Relaxed structures from a DFT study of these cases:
- the sublimation Al2(OSiMe3)2Cl4(s) → Al2(OSiMe3)2Cl4(g); molecular crystal, 2 formula units per primitive cell
- the sublimation 1/2 Al2(OSiMe3)2Cl4(s) → AlC3Cl2H9OSi(g); molecular crystal, 2 formula units per primitive cell
- gaseous Al2(OSiMe3)2Cl4 in the saturated vapor over solid Al2(OSiMe3)2Cl4; molecular crystal, 2 formula units per primitive cell
- gaseous AlC3Cl2H9OSi in the saturated vapor over solid Al2(OSiMe3)2Cl4; molecular crystal, 2 formula units per primitive cell
- gaseous AlC3Cl2H9OSi, the monomer of Al2(OSiMe3)2Cl4; 2 formula units per primitive cell

They can include metastable forms, forms that only their symmetry keeps from distorting, and reference structures, such as a clean host or a free molecule. Many lattices were held, and may come from another functional.

The crystal (AlC3Cl2H9OSi), relaxed in rev-vdW-DF2 with the lattice free:
{"group": "P2_1/c", "cell": {"a": 6.768, "b": 9.249, "c": 14.679, "beta": 105.06}, "sites": [["Al", "4e", 0.4654, 0.5652, 0.0761], ["C", "4e", 0.1141, 0.6731, 0.4372], ["C", "4e", 0.1855, 0.6589, 0.7617], ["C", "4e", 0.4826, 0.1328, 0.1195], ["Cl", "4e", 0.2115, 0.5099, 0.1281], ["Cl", "4e", 0.3417, 0.2294, 0.3489], ["H", "4e", 0.0056, 0.2494, 0.0554], ["H", "4e", 0.0389, 0.58, 0.3951], ["H", "4e", 0.0766, 0.5729, 0.7673], ["H", "4e", 0.1034, 0.7402, 0.7111], ["H", "4e", 0.1924, 0.6316, 0.5079], ["H", "4e", 0.3055, 0.6121, 0.7322], ["H", "4e", 0.3735, 0.181, 0.1548], ["H", "4e", 0.4002, 0.1058, 0.0463], ["H", "4e", 0.4591, 0.5315, 0.3437], ["O", "4e", 0.4036, 0.596, 0.9495], ["Si", "4e", 0.3004, 0.7424, 0.8792]]}

A free molecule (2 Al, 6 C, 4 Cl, 18 H, 2 O and 2 Si atoms), relaxed in rev-vdW-DF2:
34
pbc="F F F"
H 3.393 2.028 0.706
H 3.442 3.557 -0.208
H 2.116 3.251 0.932
H 3.489 0.344 -1.958
H 2.266 0.625 -3.224
H 3.541 1.828 -2.944
H -0.038 3.677 -1.271
H 1.2 4.03 -2.504
H 0.016 2.725 -2.776
H -3.393 -2.028 -0.706
H -3.442 -3.557 0.208
H -2.116 -3.251 -0.932
H -3.489 -0.344 1.958
H -2.266 -0.625 3.224
H -3.541 -1.828 2.944
H 0.038 -3.677 1.271
H -1.2 -4.03 2.504
H -0.016 -2.725 2.776
Cl -1.359 2.35 1.383
Cl 1.209 0.282 2.782
Cl 1.359 -2.35 -1.383
Cl -1.209 -0.282 -2.782
O 0.821 0.789 -0.469
O -0.821 -0.789 0.469
C 2.773 2.775 0.186
C 2.868 1.115 -2.441
C 0.635 3.221 -2.013
C -2.773 -2.775 -0.186
C -2.868 -1.115 2.441
C -0.635 -3.221 2.013
Si 1.795 2.007 -1.204
Si -1.795 -2.007 1.204
Al -0.041 0.722 1.142
Al 0.041 -0.722 -1.142

A free molecule (1 Al, 3 C, 2 Cl, 9 H, 1 O and 1 Si atoms), relaxed in rev-vdW-DF2:
17
pbc="F F F"
H 1.966 0.917 -1.299
H 1.332 2.276 -0.344
H 2.18 0.94 0.47
H -0.863 0.386 -2.518
H -2.256 0.109 -1.446
H -1.552 1.738 -1.586
H -0.255 0.456 2.346
H -1.161 1.779 1.576
H -1.871 0.151 1.658
Cl 2.016 -2.851 2.08
Cl 0.408 -4.58 -0.624
O 0.157 -1.357 -0.167
Al 0.802 -2.796 0.38
C 1.481 1.184 -0.347
C -1.31 0.664 -1.551
C -0.929 0.704 1.511
Si -0.146 0.279 -0.138

A free molecule (1 Al, 3 C, 2 Cl, 9 H, 1 O and 1 Si atoms), relaxed in rev-vdW-DF2:
17
pbc="F F F"
H 2.077 0.647 1.598
H 1.955 1.993 0.439
H 0.797 1.868 1.786
H 1.924 -1.429 -0.733
H 0.544 -1.398 -1.861
H 1.785 -0.125 -1.934
H -1.615 1.926 -0.204
H -0.505 2.055 -1.587
H -1.698 0.737 -1.53
Cl -2.691 -2.954 -0.304
Cl -2.075 -2.647 3.22
O -0.605 -0.776 0.98
Al -1.691 -2.013 1.272
C 1.368 1.285 1.047
C 1.209 -0.768 -1.249
C -1.01 1.342 -0.917
Si 0.23 0.257 -0.024
